Relaxed structures: Y4Zn3Al

Films of Y4Zn3Al with (10-10) faces were cut to different thicknesses. Each has the bulk's composition, and bare surfaces. Indices refer to the conventional cell of the ordered crystal (R-3m). On the cubic axes of the simpler crystal in which Al and Zn aren't told apart, (10-10) is of the type {211}. The in-plane lattice was held at the bulk's, and all atoms relaxed.

Y4Zn3Al (R-3m), relaxed in r2SCAN+D3(BJ):
{"group": "R-3m", "cell": {"a": 5.027, "c": 24.645}, "sites": [["Al", "3b", 0, 0, 0.5], ["Y", "6c", 0, 0, 0.1232], ["Y", "6c", 0, 0, 0.3732], ["Zn", "3a", 0, 0, 0], ["Zn", "6c", 0, 0, 0.2485]]}

The (10-10) surface of Y4Zn3Al (R-3m), 4.3 Å film, relaxed in r2SCAN:
24
Lattice="24.806 0 0 0 5.0594 0 0 0 15.886" pbc="T T F"
Y 5.009 2.53 6.461
Y 11.209 2.53 6.531
Y 17.353 2.53 6.46
Y 23.598 2.53 6.451
Al 20.547 2.53 6.643
Zn 8.209 2.53 6.845
Zn 2.013 2.53 6.85
Zn 14.377 2.53 6.857
Al 4.134 0 7.943
Y 7.271 0 7.926
Y 13.469 0 7.884
Zn 16.537 0 7.943
Zn 22.697 0 7.925
Y 0.998 0 7.96
Zn 10.377 0 7.961
Y 19.606 0 8.002
Zn 0.059 2.53 9.041
Zn 6.256 2.53 9.036
Zn 18.698 2.53 9.029
Al 12.527 2.53 9.243
Y 3.259 2.53 9.425
Y 9.477 2.53 9.435
Y 15.722 2.53 9.426
Y 21.866 2.53 9.355

The (10-10) surface of Y4Zn3Al (R-3m), 4.3 Å film, relaxed in PBEsol:
24
Lattice="24.5213 0 0 0 4.9988 0 0 0 15.886" pbc="T T F"
Y 4.974 2.499 6.476
Y 17.186 2.499 6.494
Y 23.384 2.499 6.492
Y 11.089 2.499 6.553
Al 20.358 2.499 6.635
Zn 2.019 2.499 6.845
Zn 8.125 2.499 6.803
Zn 14.233 2.499 6.837
Al 4.087 0 7.943
Y 7.185 0 7.908
Y 13.312 0 7.897
Zn 16.348 0 7.943
Zn 22.432 0 7.895
Y 0.988 0 7.978
Zn 10.264 0 7.991
Y 19.383 0 7.989
Zn 6.154 2.499 9.041
Zn 18.462 2.499 9.049
Zn 0.049 2.499 9.083
Al 12.337 2.499 9.251
Y 21.606 2.499 9.333
Y 3.199 2.499 9.41
Y 9.311 2.499 9.394
Y 15.51 2.499 9.393

The (10-10) surface of Y4Zn3Al (R-3m), 4.3 Å film, relaxed in r2SCAN+D3(BJ):
24
Lattice="24.6455 0 0 0 5.027 0 0 0 15.886" pbc="T T F"
Y 4.977 2.513 6.443
Y 17.24 2.513 6.449
Y 23.464 2.513 6.432
Y 11.131 2.513 6.531
Al 20.428 2.513 6.63
Zn 8.155 2.513 6.838
Zn 2.012 2.513 6.857
Zn 14.285 2.513 6.852
Al 4.108 0 7.943
Y 7.229 0 7.922
Y 13.386 0 7.889
Zn 16.43 0 7.943
Zn 22.536 0 7.885
Y 0.987 0 7.964
Zn 10.325 0 8.001
Y 19.474 0 7.997
Zn 0.06 2.513 9.048
Zn 6.203 2.513 9.029
Zn 18.576 2.513 9.034
Al 12.433 2.513 9.256
Y 3.238 2.513 9.443
Y 15.62 2.513 9.437
Y 21.729 2.513 9.355
Y 9.396 2.513 9.454

The (10-10) surface of Y4Zn3Al (R-3m), 5.8 Å film, relaxed in r2SCAN:
32
Lattice="24.806 0 0 0 5.0594 0 0 0 17.3291" pbc="T T F"
Y 23.593 2.53 6.522
Y 4.99 2.53 6.631
Y 11.122 2.53 6.62
Y 17.362 2.53 6.764
Al 20.616 2.53 6.77
Zn 2.088 2.53 7.033
Zn 8.215 2.53 6.951
Zn 14.433 2.53 7.097
Y 0.832 0 7.607
Y 13.272 0 7.623
Y 7.107 0 7.725
Zn 22.475 0 7.744
Zn 10.126 0 7.822
Y 19.437 0 7.811
Al 3.908 0 7.898
Zn 16.301 0 7.979
Zn 0.236 2.53 9.35
Al 12.629 2.53 9.431
Zn 6.411 2.53 9.507
Y 21.907 2.53 9.518
Y 9.431 2.53 9.604
Zn 18.868 2.53 9.585
Y 3.265 2.53 9.706
Y 15.705 2.53 9.722
Zn 2.104 0 10.232
Zn 14.449 0 10.296
Zn 8.322 0 10.378
Al 20.728 0 10.559
Y 23.982 0 10.565
Y 5.415 0 10.709
Y 11.548 0 10.698
Y 17.75 0 10.807

The (10-10) surface of Y4Zn3Al (R-3m), 5.8 Å film, relaxed in PBEsol:
32
Lattice="24.5213 0 0 0 4.9988 0 0 0 17.3291" pbc="T T F"
Y 10.994 2.499 6.581
Y 23.361 2.499 6.601
Y 4.921 2.499 6.675
Y 17.177 2.499 6.665
Al 20.408 2.499 6.919
Zn 8.111 2.499 6.972
Zn 14.267 2.499 7.037
Zn 2.057 2.499 7.147
Y 13.054 0 7.579
Y 0.762 0 7.746
Y 6.96 0 7.785
Zn 9.958 0 7.786
Y 19.106 0 7.771
Zn 22.144 0 7.806
Al 3.825 0 7.944
Zn 16.051 0 7.866
Al 12.522 2.499 9.385
Zn 0.296 2.499 9.463
Zn 6.39 2.499 9.543
Y 9.387 2.499 9.544
Zn 18.725 2.499 9.523
Y 15.585 2.499 9.583
Y 21.763 2.499 9.558
Y 3.294 2.499 9.75
Zn 14.29 0 10.182
Zn 2.081 0 10.292
Zn 8.237 0 10.357
Al 20.461 0 10.41
Y 5.354 0 10.748
Y 11.426 0 10.654
Y 17.508 0 10.728
Y 23.692 0 10.665

The (10-10) surface of Y4Zn3Al (R-3m), 5.8 Å film, relaxed in r2SCAN+D3(BJ):
32
Lattice="24.6455 0 0 0 5.027 0 0 0 17.3291" pbc="T T F"
Y 23.451 2.513 6.489
Y 4.959 2.513 6.598
Y 11.055 2.513 6.6
Y 17.246 2.513 6.723
Al 20.489 2.513 6.782
Zn 2.073 2.513 7.038
Zn 8.166 2.513 6.958
Zn 14.338 2.513 7.092
Y 0.807 0 7.629
Y 13.169 0 7.635
Y 7.042 0 7.732
Zn 22.31 0 7.731
Zn 10.049 0 7.822
Y 19.277 0 7.828
Al 3.873 0 7.887
Zn 16.179 0 7.959
Zn 0.251 2.513 9.37
Al 12.558 2.513 9.442
Zn 6.381 2.513 9.508
Y 21.799 2.513 9.502
Y 9.388 2.513 9.597
Zn 18.766 2.513 9.598
Y 3.261 2.513 9.694
Y 15.624 2.513 9.7
Zn 2.092 0 10.237
Zn 14.357 0 10.291
Zn 8.265 0 10.371
Al 20.587 0 10.547
Y 23.83 0 10.606
Y 5.375 0 10.729
Y 11.471 0 10.731
Y 17.625 0 10.84

The (10-10) surface of Y4Zn3Al (R-3m), 7.2 Å film, relaxed in r2SCAN:
40
Lattice="24.806 0 0 0 5.0594 0 0 0 18.7721" pbc="T T F"
Y 5.117 2.53 6.498
Y 11.269 2.53 6.54
Zn 8.271 2.53 6.611
Y 17.437 2.53 6.598
Al 20.603 2.53 6.618
Y 23.677 2.53 6.587
Zn 2.051 2.53 6.661
Zn 14.409 2.53 6.747
Al 4.064 0 7.737
Zn 10.253 0 7.737
Zn 22.582 0 7.743
Y 7.221 0 7.815
Y 0.973 0 7.941
Y 13.419 0 7.881
Zn 16.44 0 7.862
Y 19.547 0 7.962
Y 3.079 2.53 9.342
Zn 6.147 2.53 9.349
Y 9.24 2.53 9.328
Zn 0 2.53 9.386
Al 12.403 2.53 9.386
Y 15.566 2.53 9.444
Zn 18.659 2.53 9.423
Y 21.727 2.53 9.43
Y 5.259 0 10.81
Y 23.833 0 10.831
Zn 8.366 0 10.91
Y 11.387 0 10.891
Zn 2.224 0 11.029
Zn 14.553 0 11.035
Y 17.585 0 10.957
Al 20.742 0 11.035
Zn 10.397 2.53 12.025
Zn 22.755 2.53 12.111
Y 1.129 2.53 12.185
Al 4.203 2.53 12.154
Y 7.369 2.53 12.174
Y 13.537 2.53 12.232
Zn 16.535 2.53 12.161
Y 19.689 2.53 12.274

The (10-10) surface of Y4Zn3Al (R-3m), 7.2 Å film, relaxed in PBEsol:
40
Lattice="24.5213 0 0 0 4.9988 0 0 0 18.7721" pbc="T T F"
Y 5.082 2.499 6.554
Y 11.153 2.499 6.585
Y 17.262 2.499 6.617
Al 20.395 2.499 6.619
Y 23.442 2.499 6.618
Zn 2.058 2.499 6.701
Zn 8.184 2.499 6.654
Zn 14.264 2.499 6.746
Al 4.02 0 7.792
Zn 10.163 0 7.824
Zn 22.321 0 7.767
Y 7.139 0 7.881
Y 13.261 0 7.899
Zn 16.253 0 7.876
Y 0.965 0 7.963
Y 19.322 0 7.954
Y 9.136 2.499 9.35
Zn 0 2.499 9.386
Y 3.039 2.499 9.365
Zn 6.079 2.499 9.375
Al 12.261 2.499 9.386
Y 15.385 2.499 9.422
Zn 18.443 2.499 9.397
Y 21.482 2.499 9.407
Y 5.199 0 10.818
Y 23.557 0 10.809
Zn 8.268 0 10.896
Y 11.261 0 10.873
Zn 14.359 0 10.948
Y 17.382 0 10.891
Zn 2.2 0 11.005
Al 20.501 0 10.98
Zn 10.257 2.499 12.026
Zn 16.337 2.499 12.118
Zn 22.463 2.499 12.071
Y 1.079 2.499 12.155
Al 4.127 2.499 12.153
Y 7.26 2.499 12.155
Y 13.368 2.499 12.187
Y 19.439 2.499 12.218

The (10-10) surface of Y4Zn3Al (R-3m), 7.2 Å film, relaxed in r2SCAN+D3(BJ):
40
Lattice="24.6455 0 0 0 5.027 0 0 0 18.7721" pbc="T T F"
Y 5.086 2.513 6.482
Y 11.201 2.513 6.525
Zn 8.219 2.513 6.601
Y 17.326 2.513 6.59
Al 20.477 2.513 6.613
Y 23.536 2.513 6.573
Zn 2.049 2.513 6.667
Zn 14.321 2.513 6.744
Al 4.037 0 7.738
Zn 22.435 0 7.737
Y 7.183 0 7.806
Zn 10.211 0 7.762
Y 0.964 0 7.942
Y 13.337 0 7.873
Zn 16.343 0 7.876
Y 19.418 0 7.97
Y 3.057 2.513 9.349
Zn 6.111 2.513 9.336
Y 9.181 2.513 9.325
Zn 0 2.513 9.386
Al 12.323 2.513 9.386
Y 15.465 2.513 9.447
Zn 18.534 2.513 9.436
Y 21.589 2.513 9.423
Y 5.228 0 10.802
Y 23.681 0 10.831
Zn 8.303 0 10.896
Y 11.309 0 10.899
Zn 2.211 0 11.035
Zn 14.434 0 11.01
Y 17.462 0 10.966
Al 20.609 0 11.034
Zn 10.325 2.513 12.028
Zn 22.596 2.513 12.105
Y 1.11 2.513 12.199
Al 4.168 2.513 12.159
Y 7.32 2.513 12.183
Y 13.445 2.513 12.247
Zn 16.426 2.513 12.171
Y 19.559 2.513 12.29
